Relaxed surfaces of ReAl8Ag63 (I4/mmm)

Miller indices refer to the conventional cell with roughly a = 17.4 Å, c = 8.1 Å. A slab's termination, or an adsorbate's site, needn't be the most stable one. Unless it was free, the lattice is the bulk crystal's, which may come from another functional.

A (110) slab (63 Ag, 8 Al and 1 Re atoms), relaxed in r2SCAN with the first 36 atoms held:
72
Lattice="7.9717 0 0 3.9859 12.3831 0 0 0 24.8332" pbc="T T F"
Ag 1.976 0 6.015
Ag 5.996 0 6.015
Ag 3.985 2.06 6.033
Ag 7.972 10.323 6.033
Ag 7.973 2.061 6.056
Ag 1.991 4.121 6.051
Ag 5.98 4.12 6.052
Ag 3.985 6.19 6.063
Ag 7.973 6.193 6.063
Ag 5.978 8.263 6.052
Ag 9.966 8.262 6.051
Ag 3.985 10.322 6.056
Ag 3.986 0 8.065
Ag 1.982 2.026 8.095
Ag 5.99 2.025 8.094
Ag 3.986 4.104 8.098
Ag 7.972 4.107 8.107
Ag 1.993 6.192 8.087
Ag 5.979 6.192 8.087
Ag 3.986 8.276 8.107
Ag 7.972 8.279 8.098
Ag 5.967 10.358 8.094
Ag 9.975 10.357 8.095
Ag 0 0 8.176
Ag 3.986 2.07 10.135
Ag 3.986 6.188 10.148
Ag 7.972 6.195 10.148
Ag 7.972 10.313 10.135
Al 2.153 0 10.2
Al 5.819 0 10.2
Ag 1.973 4.098 10.177
Ag 5.999 4.098 10.177
Ag 5.959 8.285 10.177
Ag 9.984 8.285 10.177
Ag 7.972 1.954 10.251
Ag 3.986 10.429 10.251
Ag 0 0 12.218
Al 2.157 2.015 12.198
Al 5.815 2.021 12.198
Ag 3.987 4.123 12.207
Ag 7.974 4.053 12.202
Ag 1.993 6.192 12.206
Ag 5.979 6.192 12.204
Ag 3.984 8.33 12.202
Ag 7.971 8.26 12.207
Al 6.142 10.362 12.198
Al 9.801 10.368 12.198
Re 3.986 0 12.252
Ag 7.97 2.007 14.121
Ag 3.988 10.376 14.121
Al 5.81 0.001 14.224
Ag 1.979 4.12 14.249
Ag 5.993 4.122 14.249
Ag 5.965 8.262 14.249
Ag 9.979 8.263 14.249
Al 6.148 12.382 14.224
Ag 3.986 2.086 14.279
Ag 3.986 6.185 14.28
Ag 7.972 6.198 14.28
Ag 7.972 10.297 14.279
Ag 0 0 16.044
Ag 1.958 2.02 16.243
Ag 6.014 2.021 16.244
Ag 5.944 10.362 16.244
Ag 10 10.363 16.243
Ag 3.986 0 16.295
Ag 3.985 4.097 16.291
Ag 7.973 4.097 16.277
Ag 1.993 6.192 16.313
Ag 5.979 6.192 16.311
Ag 3.985 8.286 16.277
Ag 7.972 8.286 16.291

A (110) slab (63 Ag, 8 Al and 1 Re atoms), relaxed in r2SCAN with the first 36 atoms held:
72
Lattice="7.9717 0 0 3.9859 12.3831 0 0 0 24.8332" pbc="T T F"
Ag 3.986 0 6.042
Ag 1.993 6.192 6.028
Ag 5.979 6.192 6.03
Ag 1.96 2.022 6.092
Ag 6.012 2.023 6.091
Ag 3.985 4.097 6.051
Ag 7.972 4.094 6.059
Ag 3.985 8.289 6.059
Ag 7.972 8.286 6.051
Ag 5.946 10.36 6.091
Ag 9.997 10.361 6.092
Ag 0 0 6.259
Al 2.166 0 8.114
Al 5.805 0 8.114
Ag 3.986 2.074 8.063
Ag 1.979 4.116 8.088
Ag 5.992 4.117 8.088
Ag 3.986 6.189 8.06
Ag 7.972 6.194 8.06
Ag 5.965 8.266 8.088
Ag 9.979 8.267 8.088
Ag 7.972 10.309 8.063
Ag 7.969 1.988 8.202
Ag 3.988 10.395 8.202
Ag 0 0 10.128
Re 3.986 0 10.128
Al 2.153 2.005 10.128
Al 5.819 2.005 10.128
Ag 7.972 4.022 10.128
Ag 3.986 4.118 10.128
Ag 1.993 6.192 10.128
Ag 5.979 6.192 10.128
Ag 7.972 8.265 10.128
Ag 3.986 8.362 10.128
Al 6.138 10.378 10.128
Al 9.805 10.378 10.128
Al 2.149 0.001 12.144
Al 5.822 -0.001 12.144
Ag 7.972 1.953 12.099
Ag 3.986 10.43 12.099
Ag 3.986 2.06 12.197
Ag 1.974 4.098 12.163
Ag 5.996 4.097 12.161
Ag 3.986 6.189 12.187
Ag 7.972 6.194 12.187
Ag 5.962 8.286 12.161
Ag 9.984 8.286 12.163
Ag 7.972 10.323 12.197
Ag 0 0 14.17
Ag 1.984 2.026 14.246
Ag 5.988 2.025 14.245
Ag 3.986 4.102 14.237
Ag 7.971 4.106 14.23
Ag 1.993 6.192 14.248
Ag 5.979 6.192 14.248
Ag 3.986 8.277 14.23
Ag 7.972 8.281 14.237
Ag 5.969 10.358 14.245
Ag 9.973 10.357 14.246
Ag 3.986 0 14.277
Ag 1.976 0 16.327
Ag 5.995 0 16.327
Ag 3.985 2.061 16.308
Ag 7.973 2.062 16.282
Ag 1.992 4.122 16.286
Ag 5.979 4.121 16.285
Ag 3.985 6.19 16.273
Ag 7.973 6.193 16.273
Ag 5.978 8.262 16.285
Ag 9.966 8.261 16.286
Ag 3.985 10.321 16.282
Ag 7.972 10.322 16.308

A (110) slab with H2O added as an adsorbate (63 Ag, 8 Al, 2 H, 1 O and 1 Re atoms), relaxed in r2SCAN with the first 36 atoms held:
75
Lattice="7.9717 0 0 3.9859 12.3831 0 0 0 24.8332" pbc="T T F"
Ag 1.976 0 6.015
Ag 5.996 0 6.015
Ag 3.985 2.06 6.033
Ag 7.972 10.323 6.033
Ag 7.973 2.061 6.056
Ag 1.991 4.121 6.051
Ag 5.98 4.12 6.052
Ag 3.985 6.19 6.063
Ag 7.973 6.193 6.063
Ag 5.978 8.263 6.052
Ag 9.966 8.262 6.051
Ag 3.985 10.322 6.056
Ag 3.986 0 8.065
Ag 1.982 2.026 8.095
Ag 5.99 2.025 8.094
Ag 3.986 4.104 8.098
Ag 7.972 4.107 8.107
Ag 1.993 6.192 8.087
Ag 5.979 6.192 8.087
Ag 3.986 8.276 8.107
Ag 7.972 8.279 8.098
Ag 5.967 10.358 8.094
Ag 9.975 10.357 8.095
Ag 0 0 8.176
Ag 3.986 2.07 10.135
Ag 3.986 6.188 10.148
Ag 7.972 6.195 10.148
Ag 7.972 10.313 10.135
Al 2.153 0 10.2
Al 5.819 0 10.2
Ag 1.973 4.098 10.177
Ag 5.999 4.098 10.177
Ag 5.959 8.285 10.177
Ag 9.984 8.285 10.177
Ag 7.972 1.954 10.251
Ag 3.986 10.429 10.251
Ag 7.923 0.005 12.228
Al 2.155 2.019 12.201
Al 5.822 2.007 12.187
Ag 7.963 4.032 12.209
Ag 3.991 4.109 12.206
Ag 5.977 6.186 12.207
Ag 9.962 6.19 12.204
Ag 3.987 8.34 12.203
Ag 7.964 8.272 12.204
Al 6.131 10.387 12.183
Al 9.806 10.36 12.207
Re 4.009 0.001 12.262
Ag 7.953 1.991 14.149
Ag 4.003 10.383 14.124
Al 2.157 0.002 14.204
Ag 1.981 4.11 14.226
Ag 5.96 8.261 14.244
Ag 9.976 8.272 14.237
Al 5.8 0.03 14.278
Ag 3.999 2.078 14.299
Ag 5.991 4.098 14.261
Ag 3.985 6.184 14.268
Ag 7.968 6.198 14.266
Ag 7.957 10.303 14.281
Ag 4.026 12.369 16.057
Ag 7.99 4.098 16.245
Ag 9.996 10.389 16.246
Ag 1.963 2.03 16.261
Ag 5.985 1.954 16.322
Ag 3.966 4.104 16.28
Ag 5.979 6.191 16.303
Ag 9.96 6.192 16.306
Ag 3.965 8.29 16.264
Ag 7.987 8.292 16.285
Ag 5.941 10.331 16.27
Ag 7.913 12.359 16.313
H 7.325 2.292 18.821
O 6.379 2.468 18.761
H 6.314 3.431 18.764

A (110) slab with H2O added as an adsorbate (63 Ag, 8 Al, 2 H, 1 O and 1 Re atoms), relaxed in r2SCAN with the first 36 atoms held:
75
Lattice="7.9717 0 0 3.9859 12.3831 0 0 0 24.8332" pbc="T T F"
Ag 3.986 0 6.042
Ag 1.993 6.192 6.028
Ag 5.979 6.192 6.03
Ag 1.96 2.022 6.092
Ag 6.012 2.023 6.091
Ag 3.985 4.097 6.051
Ag 7.972 4.094 6.059
Ag 3.985 8.289 6.059
Ag 7.972 8.286 6.051
Ag 5.946 10.36 6.091
Ag 9.997 10.361 6.092
Ag 0 0 6.259
Al 2.166 0 8.114
Al 5.805 0 8.114
Ag 3.986 2.074 8.063
Ag 1.979 4.116 8.088
Ag 5.992 4.117 8.088
Ag 3.986 6.189 8.06
Ag 7.972 6.194 8.06
Ag 5.965 8.266 8.088
Ag 9.979 8.267 8.088
Ag 7.972 10.309 8.063
Ag 7.969 1.988 8.202
Ag 3.988 10.395 8.202
Ag 0 0 10.128
Re 3.986 0 10.128
Al 2.153 2.005 10.128
Al 5.819 2.005 10.128
Ag 7.972 4.022 10.128
Ag 3.986 4.118 10.128
Ag 1.993 6.192 10.128
Ag 5.979 6.192 10.128
Ag 7.972 8.265 10.128
Ag 3.986 8.362 10.128
Al 6.138 10.378 10.128
Al 9.805 10.378 10.128
Al 5.814 0.005 12.147
Ag 7.966 1.953 12.09
Ag 3.992 10.428 12.092
Al 6.144 12.38 12.147
Ag 3.984 2.069 12.2
Ag 1.976 4.101 12.163
Ag 5.991 4.097 12.162
Ag 3.988 6.187 12.194
Ag 7.968 6.192 12.204
Ag 5.961 8.283 12.162
Ag 9.987 8.28 12.164
Ag 7.975 10.316 12.195
Ag 1.986 2.018 14.24
Ag 5.986 2.02 14.243
Ag 7.97 4.108 14.226
Ag 3.988 8.264 14.245
Ag 7.967 8.274 14.23
Ag 5.969 10.359 14.239
Ag 9.976 10.363 14.237
Ag 3.987 12.382 14.159
Ag 3.99 4.106 14.259
Ag 2.006 6.187 14.275
Ag 5.965 6.187 14.279
Ag 7.972 12.381 14.275
Ag 3.985 2.049 16.312
Ag 7.972 2.035 16.289
Ag 1.968 4.091 16.286
Ag 6.005 4.096 16.298
Ag 4 6.176 16.338
Ag 7.975 6.191 16.285
Ag 5.99 8.281 16.29
Ag 9.949 8.29 16.275
Ag 3.986 10.324 16.29
Ag 7.971 10.338 16.313
Ag 5.959 12.376 16.329
Ag 9.985 12.378 16.329
H 2.533 6.309 18.817
O 3.485 6.468 18.845
H 3.565 7.424 18.944

A (110) slab with NH3 added as an adsorbate (63 Ag, 8 Al, 3 H, 1 N and 1 Re atoms), relaxed in r2SCAN with the first 36 atoms held:
76
Lattice="7.9717 0 0 3.9859 12.3831 0 0 0 24.8332" pbc="T T F"
Ag 1.976 0 6.015
Ag 5.996 0 6.015
Ag 3.985 2.06 6.033
Ag 7.972 10.323 6.033
Ag 7.973 2.061 6.056
Ag 1.991 4.121 6.051
Ag 5.98 4.12 6.052
Ag 3.985 6.19 6.063
Ag 7.973 6.193 6.063
Ag 5.978 8.263 6.052
Ag 9.966 8.262 6.051
Ag 3.985 10.322 6.056
Ag 3.986 0 8.065
Ag 1.982 2.026 8.095
Ag 5.99 2.025 8.094
Ag 3.986 4.104 8.098
Ag 7.972 4.107 8.107
Ag 1.993 6.192 8.087
Ag 5.979 6.192 8.087
Ag 3.986 8.276 8.107
Ag 7.972 8.279 8.098
Ag 5.967 10.358 8.094
Ag 9.975 10.357 8.095
Ag 0 0 8.176
Ag 3.986 2.07 10.135
Ag 3.986 6.188 10.148
Ag 7.972 6.195 10.148
Ag 7.972 10.313 10.135
Al 2.153 0 10.2
Al 5.819 0 10.2
Ag 1.973 4.098 10.177
Ag 5.999 4.098 10.177
Ag 5.959 8.285 10.177
Ag 9.984 8.285 10.177
Ag 7.972 1.954 10.251
Ag 3.986 10.429 10.251
Ag 7.851 0.008 12.232
Al 2.155 2.015 12.204
Al 5.816 2.023 12.185
Ag 7.961 4.027 12.211
Ag 3.987 4.11 12.208
Ag 5.976 6.18 12.208
Ag 9.958 6.189 12.205
Ag 3.986 8.336 12.202
Ag 7.958 8.267 12.204
Al 6.13 10.393 12.177
Al 9.798 10.35 12.213
Re 4.031 0.004 12.265
Ag 4.016 10.379 14.119
Al 2.143 0.005 14.172
Ag 7.949 1.989 14.162
Ag 1.978 4.109 14.226
Ag 5.959 8.256 14.246
Ag 9.974 8.276 14.234
Al 5.797 0.052 14.309
Ag 4.006 2.081 14.308
Ag 5.991 4.091 14.271
Ag 3.983 6.183 14.268
Ag 7.966 6.196 14.267
Ag 7.949 10.303 14.279
Ag 4.05 12.356 16.056
Ag 7.988 4.1 16.245
Ag 9.996 10.4 16.24
Ag 1.965 2.039 16.262
Ag 3.96 4.113 16.279
Ag 5.977 6.198 16.302
Ag 9.956 6.193 16.308
Ag 3.952 8.288 16.267
Ag 7.995 8.292 16.287
Ag 5.938 10.305 16.282
Ag 7.876 12.347 16.302
Ag 5.981 1.926 16.375
N 6.207 2.292 18.714
H 6.181 3.285 18.914
H 7.099 1.934 19.035
H 5.475 1.844 19.252

A (110) slab with NH3 added as an adsorbate (63 Ag, 8 Al, 3 H, 1 N and 1 Re atoms), relaxed in r2SCAN with the first 36 atoms held:
76
Lattice="7.9717 0 0 3.9859 12.3831 0 0 0 24.8332" pbc="T T F"
Ag 3.986 0 6.042
Ag 1.993 6.192 6.028
Ag 5.979 6.192 6.03
Ag 1.96 2.022 6.092
Ag 6.012 2.023 6.091
Ag 3.985 4.097 6.051
Ag 7.972 4.094 6.059
Ag 3.985 8.289 6.059
Ag 7.972 8.286 6.051
Ag 5.946 10.36 6.091
Ag 9.997 10.361 6.092
Ag 0 0 6.259
Al 2.166 0 8.114
Al 5.805 0 8.114
Ag 3.986 2.074 8.063
Ag 1.979 4.116 8.088
Ag 5.992 4.117 8.088
Ag 3.986 6.189 8.06
Ag 7.972 6.194 8.06
Ag 5.965 8.266 8.088
Ag 9.979 8.267 8.088
Ag 7.972 10.309 8.063
Ag 7.969 1.988 8.202
Ag 3.988 10.395 8.202
Ag 0 0 10.128
Re 3.986 0 10.128
Al 2.153 2.005 10.128
Al 5.819 2.005 10.128
Ag 7.972 4.022 10.128
Ag 3.986 4.118 10.128
Ag 1.993 6.192 10.128
Ag 5.979 6.192 10.128
Ag 7.972 8.265 10.128
Ag 3.986 8.362 10.128
Al 6.138 10.378 10.128
Al 9.805 10.378 10.128
Ag 7.977 1.942 12.096
Ag 4 10.44 12.096
Al 6.147 12.379 12.149
Al 5.808 0.004 12.158
Ag 3.974 2.06 12.199
Ag 1.973 4.092 12.165
Ag 5.994 4.089 12.158
Ag 3.988 6.189 12.192
Ag 7.969 6.194 12.192
Ag 5.963 8.295 12.166
Ag 9.983 8.291 12.159
Ag 7.966 10.323 12.199
Ag 0.03 0 14.197
Ag 5.987 2.009 14.225
Ag 3.988 4.103 14.235
Ag 7.971 4.108 14.226
Ag 3.986 8.275 14.226
Ag 7.97 8.28 14.236
Ag 9.973 10.374 14.226
Ag 3.954 -0.001 14.308
Ag 1.987 2.011 14.274
Ag 1.993 6.191 14.255
Ag 5.979 6.192 14.255
Ag 5.973 10.371 14.275
Ag 5.996 0 16.327
Ag 4.014 2.079 16.303
Ag 7.945 2.076 16.278
Ag 1.988 4.113 16.293
Ag 5.985 4.135 16.297
Ag 3.985 6.192 16.284
Ag 7.973 6.191 16.284
Ag 5.973 8.267 16.295
Ag 9.969 8.251 16.296
Ag 3.958 10.306 16.278
Ag 8 10.304 16.305
Ag 5.953 12.381 16.448
N 1.894 0.041 18.856
H 2.219 0.934 19.206
H 6.473 11.701 19.245
H 4.94 12.276 19.201
